Relaxed structures: amorphous Ge40Si17Se38.3S4.7

A learned potential made each cell by melting and quenching, and set its density. DFT then relaxed only the atoms.

A cell of the glass (Ge32S4Se31Si14), relaxed in r2SCAN-D3:
81
Lattice="12.988 0 0 0 12.988 0 0 0 12.988" pbc="T T T"
Ge 12.89 1.189 0.077
Se 12.592 6.239 0.192
Se 10.692 2.309 0.288
Ge 1.602 2.924 0.25
Ge 7.276 2.863 0.333
Ge 4.992 3.759 0.475
Si 8.484 5.036 0.48
Ge 6.994 6.992 0.642
Ge 3.599 1.907 1.157
Ge 0.432 4.578 1.586
Se 3.149 7.168 1.558
Ge 5.161 5.797 1.728
Ge 6.649 9.245 1.711
Se 0.91 10.655 1.693
Ge 8.414 12.499 1.85
Ge 3.327 11.26 1.984
Si 12.914 12.674 1.963
Ge 11.219 3.535 2.343
Ge 7.027 1.512 2.393
Se 9.599 5.307 2.454
Ge 4.371 9.086 2.69
Ge 4.693 0.37 2.769
Ge 10.672 12.841 2.862
Ge 1.82 5.784 3.188
Se 7.727 10.68 3.258
Se 1.019 0.756 3.661
Se 10.554 1.966 4.001
Ge 5.463 4.903 3.982
Ge 7.178 3.047 4.325
Se 0.312 7.199 4.329
Se 3.153 4.292 4.425
Se 11.011 11.551 4.862
Se 4.213 8.55 4.997
Se 4.272 0.378 5.127
Se 7.91 7.889 5.204
Si 5.803 6.904 5.294
Si 0.132 12.335 5.281
Se 1.432 10.475 5.664
S 12.88 3.93 5.891
Si 5.962 1.682 5.96
S 9.197 4.412 6.323
Si 0.429 5.999 6.287
Se 7.547 0.413 7.028
Si 11.15 4.41 7.082
Se 0.393 0.381 7.321
Se 2.327 6.591 7.334
Si 7.486 7.969 7.415
Se 5.83 6.406 7.576
S 11.787 6.439 7.569
Se 5.118 2.804 7.77
Si 1.178 11.262 7.771
Ge 4.218 8.973 8.207
Se 6.649 9.969 8.355
Ge 8.543 4.195 8.672
Ge 7.158 1.993 8.824
Se 9.225 7.704 8.806
S 12.811 10.022 8.813
Se 10.825 3.116 8.959
Se 3.163 11.339 8.957
Se 9.76 11.77 8.997
Se 1.201 4.172 9.528
Ge 1.414 6.672 9.655
Si 7.843 8.972 10.157
Se 2.917 1.207 10.445
Ge 10.032 0.615 10.534
Ge 3.739 7.835 10.519
Se 12.619 0.186 10.859
Ge 0.127 10.673 10.976
Si 9.351 10.696 10.954
Si 2.559 3.376 11.086
Ge 2.7 10.112 11.076
Se 4.574 4.427 11.177
Ge 6.749 1.216 11.429
Se 9.43 5.501 11.489
Ge 11.701 4.389 11.638
Ge 6.054 8.163 11.597
Se 11.16 9.716 12.026
Si 4.391 0.735 12.14
Ge 7.89 12.104 12.376
Si 6.173 10.37 12.642
Ge 4.054 11.42 12.632

A cell of the glass (Ge32S4Se30Si13), relaxed in r2SCAN-D3:
79
Lattice="12.8791 0 0 0 12.8791 0 0 0 12.8791" pbc="T T T"
Se 2.537 4.663 0.22
Se 10.631 9.178 0.162
Ge 1.582 8.597 0.273
Ge 5.419 8.901 0.286
Si 12.657 10.262 0.375
Se 6.379 11.086 0.723
Se 10.356 12.652 0.748
Se 2.609 0.461 1.015
S 7.252 2.04 1.383
Si 8.535 3.804 1.426
Ge 5.666 5.65 1.643
Se 12.326 6.328 1.662
Se 10.673 3.272 1.837
Ge 9.598 10.565 1.911
Ge 4.942 7.875 2.434
Ge 2.501 8.216 2.529
Ge 2.295 4.264 2.581
Se 7.848 5.504 2.727
Si 0.081 11.047 2.703
Ge 1.69 1.767 2.833
Ge 10.019 1.121 2.871
Ge 7.319 10.909 3.035
Se 4.622 4.105 3.238
Ge 12.478 0.488 3.419
Ge 1.149 6.298 3.392
Se 2 10.264 3.722
Se 11.095 10.236 3.777
Ge 6.778 8.527 3.937
Se 3.376 0.838 4.547
Ge 5.876 0.019 5.226
S 7.103 2.062 5.166
Se 10.44 2.855 5.807
Ge 4.769 4.686 5.83
Ge 12.229 1.019 5.916
Ge 0.878 6.533 5.885
Ge 5.095 8.493 5.864
Ge 12.296 8.621 5.95
Se 10.384 6.931 5.998
Ge 3.484 2.555 6.281
Ge 3.339 6.665 6.379
Si 8.65 1.562 6.508
Se 9.178 12.245 6.461
Ge 7.165 5.093 6.644
Ge 8.844 8.84 6.668
Ge 1.044 2.531 6.932
Se 4.265 10.414 7.012
Si 0.126 4.754 7.388
Se 6.809 7.557 7.528
Ge 10.529 4.896 7.588
Se 4.717 0.978 7.73
Si 11.231 12.384 7.659
Si 11.768 10.037 8.086
Se 1.319 0.664 8.486
Se 5.665 4.593 8.661
Se 8.328 2.052 8.752
Se 2.938 6.969 8.798
Si 6.084 2.394 8.938
Se 9.767 9.307 8.994
Ge 5.082 9.365 9.086
Si 1.341 5.387 9.306
Se 0.599 10.066 9.616
Se 6.12 11.528 9.744
S 2.486 3.667 9.944
Ge 11.111 0.238 10.124
Si 1.132 2.038 10.326
Se 11.793 2.551 10.518
S 12.84 6.004 10.884
Se 5.539 1.986 11.173
Ge 0.025 11.729 11.308
Ge 7.871 10.667 11.35
Ge 9.033 0.083 11.535
Si 1.927 0.315 11.661
Ge 4.337 12.216 11.72
Se 6.935 7.673 11.802
Se 3.44 9.485 11.826
Ge 5.882 5.332 11.911
Se 8.342 4.325 11.994
Si 7.665 2.035 12.14
Si 0.958 6.311 12.778

A cell of the glass (Ge32S4Se31Si14), relaxed in r2SCAN-D3:
81
Lattice="12.988 0 0 0 12.988 0 0 0 12.988" pbc="T T T"
Si 11.721 8.018 0.149
Ge 2.916 11.786 0.132
Ge 5.333 1.827 0.17
Ge 0.505 11.118 0.637
Ge 8.525 9.329 0.674
Si 9.288 2.018 0.861
Ge 6.433 3.969 0.869
Se 10.109 6.552 0.924
Ge 6.653 11.02 1.147
Ge 3.622 0.771 1.5
Si 12.903 0.983 1.455
Si 1.807 2.302 1.735
Se 11.289 2.58 1.856
Si 4.696 7.331 1.924
Se 4.217 5.124 2.032
Se 7.002 7.472 2.103
Se 12.617 8.449 2.248
S 8.065 1.429 2.507
S 0.163 12.243 2.658
Si 10.782 7.281 3.06
Se 9.932 10.946 3.144
Ge 7.172 3.394 3.196
Se 3.563 8.562 3.429
Ge 6.158 11.621 3.648
Si 4.507 0.38 3.656
Se 1.598 3.323 3.741
Se 11.035 5.42 4.343
Si 7.26 8.12 4.32
Ge 9.505 8.952 4.309
Ge 3.695 4.504 4.505
Ge 5.337 2.489 4.654
Ge 5.345 9.54 4.734
Ge 10.299 12.825 4.747
Ge 8.736 4.671 4.772
Ge 2.827 12.67 5.258
Ge 7.88 12.484 5.413
Se 1.978 10.341 5.716
Se 7.37 6.379 5.757
Se 0.902 0.749 5.915
Ge 6.817 1.531 6.5
Se 11.204 2.582 6.472
Ge 9.94 9.618 6.717
Si 11.184 11.681 6.75
Ge 8.796 3.18 6.798
Si 4.099 10.174 6.788
Se 1.308 4.743 6.951
Se 7.658 10.535 7.096
Se 4.361 12.383 7.154
Se 4.963 4.894 7.354
Ge 0.622 11.813 7.539
Si 12.704 3.464 7.997
Si 3.019 4.532 8.487
Se 10.057 8.03 8.541
Se 10.229 12.863 8.577
Ge 5.744 1.567 8.805
Se 4.407 9.142 8.823
Se 8.51 4.317 8.874
Se 0.661 1.742 9.287
Ge 3.221 2.279 9.307
Ge 6.178 3.994 9.291
Ge 8.495 11.406 9.261
S 11.763 4.651 9.453
Se 3.05 6.023 10.199
Ge 6.445 12.512 10.155
Si 9.318 9.314 10.303
Si 4.653 10.89 10.388
Se 2.772 12.184 10.717
Ge 11.842 2.84 10.889
Ge 5.016 4.979 11.36
Se 7.611 8.397 11.457
Ge 3.78 2.878 11.601
Se 0.092 6.923 11.762
Se 10.959 9.909 11.921
Se 12.779 0.147 12.353
Se 9.3 0.215 12.492
Ge 6.886 12.98 12.557
Ge 12.277 4.774 12.724
S 8.562 3.686 12.763
Se 4.088 7.893 12.808
Ge 4.767 10.21 12.768
Se 1.83 3.758 12.923

A cell of the glass (Ge32S3Se31Si14), relaxed in r2SCAN-D3:
80
Lattice="12.9347 0 0 0 12.9347 0 0 0 12.9347" pbc="T T T"
Se 8.461 11.925 0.222
S 11.7 10.921 0.742
Ge 1.427 5.346 0.758
Se 5.133 5.311 0.831
Se 8.991 6.402 0.783
Ge 2.121 7.713 0.998
S 1.989 12.305 1.197
Se 6.222 1.535 1.351
Si 12.132 4.813 1.491
Ge 4.634 7.646 1.457
Ge 6.606 11.934 1.822
Ge 3.227 4.241 2.124
Si 0.451 11.115 2.08
Ge 10.166 9.544 2.186
Se 12.314 2.734 2.412
Ge 4.179 1.847 2.59
Ge 1.094 8.953 2.825
Si 2.97 12.712 3.062
Ge 11.335 5.985 3.418
Se 7.188 5.21 3.52
Ge 11.847 8.343 3.64
Ge 7.387 2.029 3.679
Ge 6.165 7.586 3.659
Se 12.36 12.447 3.684
Se 4.188 10.938 3.98
Se 7.934 12.456 3.989
Ge 9.961 11.101 4.219
Ge 12.078 3.897 4.537
Si 9.24 5.401 4.514
Ge 3.192 4.812 4.564
Si 2.601 9.315 4.594
Ge 1.43 0.569 4.755
Ge 3.884 7.263 4.823
Se 5.041 1.831 4.897
Ge 1.316 3.081 5.344
Se 9.861 3.33 5.361
Se 8.355 8.94 5.631
Ge 5.193 4.165 5.947
Ge 11.897 9.062 6.022
Si 9.148 6.883 6.302
Ge 1.315 9.734 6.554
Ge 10.033 10.627 6.715
Si 1.318 12.141 6.762
Se 11.316 6.943 7.066
Se 3.938 7.078 7.346
Se 12.18 12.838 7.496
Se 1.393 3.038 7.705
Se 7.577 5.914 7.679
Ge 3.758 3.417 7.974
Ge 6.27 7.997 8.099
Se 4.285 10.724 8.17
Ge 2.529 8.802 8.61
Si 2.777 12.527 8.588
Se 6.384 0.483 9.242
Si 4.246 1.366 9.189
Se 10.503 3.653 9.186
Si 12.35 12.075 9.638
Se 11.661 9.898 9.798
Se 7.815 10.28 9.766
Si 5.803 11.337 9.907
Se 9.424 7.156 10.133
Se 0.017 6.327 10.223
Ge 3.624 4.27 10.338
Si 10.867 5.458 10.538
Se 1.518 12.24 10.486
Se 5.095 7.518 10.568
Se 10.642 0.148 10.752
Si 11.031 2.38 11.007
Ge 5.773 5.186 11.245
Se 3.848 2.056 11.342
Ge 1.362 4.683 11.311
Se 0.263 2.541 11.687
Se 4.697 11.028 11.897
S 1.509 8.919 12.107
Ge 12.187 9.184 12.089
Ge 8.024 9.849 12.149
Ge 9.817 8.127 12.284
Ge 5.724 8.893 12.453
Se 9.46 2.8 12.653
Si 10.433 4.861 12.792

A cell of the glass (Ge32S4Se30Si13), relaxed in r2SCAN-D3:
79
Lattice="12.8791 0 0 0 12.8791 0 0 0 12.8791" pbc="T T T"
Se 4.913 9.146 0.044
Se 5.952 5.542 0.119
Se 7.669 1.193 0.453
Si 6.473 7.694 0.727
Si 7.91 11.814 0.946
Se 4.181 12.608 1.006
Se 10.976 4.725 1.114
Ge 11.475 1.094 1.191
Si 2.018 11.942 1.151
Se 1.866 9.628 1.616
Ge 12.319 8.986 1.735
Ge 12.848 6.236 1.761
Ge 10.053 12.077 1.949
Ge 2.233 2.811 2.189
Si 5.322 5.047 2.302
Ge 5.96 10.957 2.307
Ge 0.696 0.684 2.432
Ge 10.346 2.792 2.534
Ge 7.857 2.367 2.736
Ge 4.9 2.665 2.732
S 6.644 7.989 2.817
Ge 7.572 5.744 3.129
Ge 3.543 6.466 3.231
Si 11.305 10.585 3.323
Se 1.397 5.039 3.351
Ge 3.509 9.066 3.552
Ge 8.953 0.389 3.894
Se 9.715 9.254 4.209
Ge 12.646 12.356 4.477
Se 6.956 12.075 4.558
Se 11.377 3.113 4.696
Ge 2.351 2.23 5.192
Se 4.58 3.328 5.184
Se 3.446 12.873 5.191
Si 10.867 0.954 5.342
Ge 6.636 6.036 5.436
Ge 4.178 5.778 5.525
Se 0.112 8.145 5.825
Ge 2.077 9.527 5.768
Ge 8.456 10.554 5.902
S 10.156 6.283 6.021
Si 1.573 11.927 6.062
Se 7.601 3.826 6.516
Se 7.124 8.256 6.681
Si 9.444 4.822 7.402
Si 9.137 7.506 7.446
Ge 2.66 6.159 7.522
Se 3.543 8.688 7.58
Si 10.602 1.339 7.699
Se 1.839 2.733 7.899
Si 12.275 8.433 7.985
S 10.249 9.148 8.138
Se 8.522 0.62 8.248
Ge 1.388 0.25 8.277
Se 11.03 3.507 8.296
Se 5.2 1.557 8.609
Se 0.277 10.319 8.825
Ge 7.42 2.732 8.984
S 8.813 6.106 9.014
Se 4.46 5.27 9.08
Si 3.683 3.176 9.221
Se 0.044 6.653 9.204
Se 12.065 0.527 9.296
Ge 3.439 9.683 9.886
Ge 2.977 12.212 10.087
Se 6.892 10.829 10.217
Ge 5.673 8.641 10.567
Ge 1.089 9.524 10.976
Ge 4.865 0.561 11.312
Ge 11.573 6.352 11.27
Se 10.537 10.733 11.318
Se 3.326 2.788 11.527
Se 1.144 11.981 11.811
Si 8.334 10.421 11.969
Ge 11.601 2.794 12.14
Ge 11.779 8.818 12.113
Se 1.136 5.931 12.522
Se 8.465 8.169 12.525
Ge 1.187 3.388 12.747

A cell of the glass (Ge32S4Se31Si14), relaxed in r2SCAN-D3:
81
Lattice="12.988 0 0 0 12.988 0 0 0 12.988" pbc="T T T"
Ge 8.038 2.259 0.025
Si 5.905 7.82 0.275
Se 0.64 2.213 0.776
Ge 5.621 5.449 0.961
Si 8.149 7.942 1.064
Se 4.318 9.351 1.057
Se 1.65 6.375 1.168
Ge 1.244 8.932 1.443
Se 10.457 12.118 1.383
Si 3.356 4.784 1.575
Se 11.65 8.45 1.599
Ge 8.044 5.6 1.741
Se 5.637 12.77 1.723
Ge 8.597 1.959 2.514
Si 10.708 10.253 2.634
Si 4.968 10.837 2.73
S 1.843 12.446 2.698
Si 1.348 1.62 2.886
Ge 8.633 9.157 3.114
Ge 12.282 5.626 3.342
Ge 10.141 0.303 3.532
Ge 6.573 0.946 3.559
Ge 2.876 3.474 3.558
Ge 8.853 4.125 3.67
Si 1.818 8.929 3.866
Si 2.958 11.044 3.963
Ge 12.203 1.673 4.092
Si 6.728 10.25 4.084
Ge 5.072 2.721 4.619
Ge 1.446 5.237 4.638
Se 11.635 11.024 4.574
Ge 11.281 3.873 4.744
S 6.594 4.534 4.702
Se 3.016 7.117 4.672
Se 9.074 7.754 5.022
Ge 11.401 7.193 5.125
Ge 12.924 9.156 5.27
Se 7.239 12.205 5.278
Se 5.804 8.66 5.382
Se 0.42 0.817 6.085
Se 3.174 11.697 6.134
Si 6.657 4.272 6.9
Se 1.345 4.493 6.907
Se 4.978 2.705 7.029
Si 12.06 4.463 6.962
Ge 4.794 10.066 7.066
Se 10.153 0.247 7.375
Se 11.137 6.469 7.44
Se 8.68 3.577 7.643
Ge 0.356 9.966 7.644
Se 6.41 6.377 7.671
Ge 6.171 12.113 7.763
Si 12.293 1.194 7.98
S 11.135 9.772 8.25
Ge 7.997 1.366 8.375
Se 8.033 10.373 8.359
Se 1.309 7.933 8.711
Se 11.749 3.203 8.869
Si 10.043 11.459 8.855
Ge 3.826 8.908 9.181
Ge 1.124 11.28 9.604
Se 0.58 0.604 9.762
Ge 7.048 6.122 9.998
Se 3.449 11.163 10.025
Se 5.677 4.152 10.205
Ge 9.467 5.268 10.464
Se 10.469 7.545 10.803
Ge 5.838 8.192 10.829
Ge 7.576 10.019 10.822
S 10.234 12.227 10.824
Ge 8.436 0.738 10.878
Se 1.675 4.41 11.023
Ge 0.158 7.96 10.963
Se 6.56 12.186 11.213
Se 0.097 10.292 11.512
Ge 2.253 6.658 11.76
Ge 5.895 3.452 12.442
Se 4.093 1.865 12.497
Ge 9.644 9.21 12.453
Si 2.455 3.378 12.895
Se 9.301 4.396 12.938
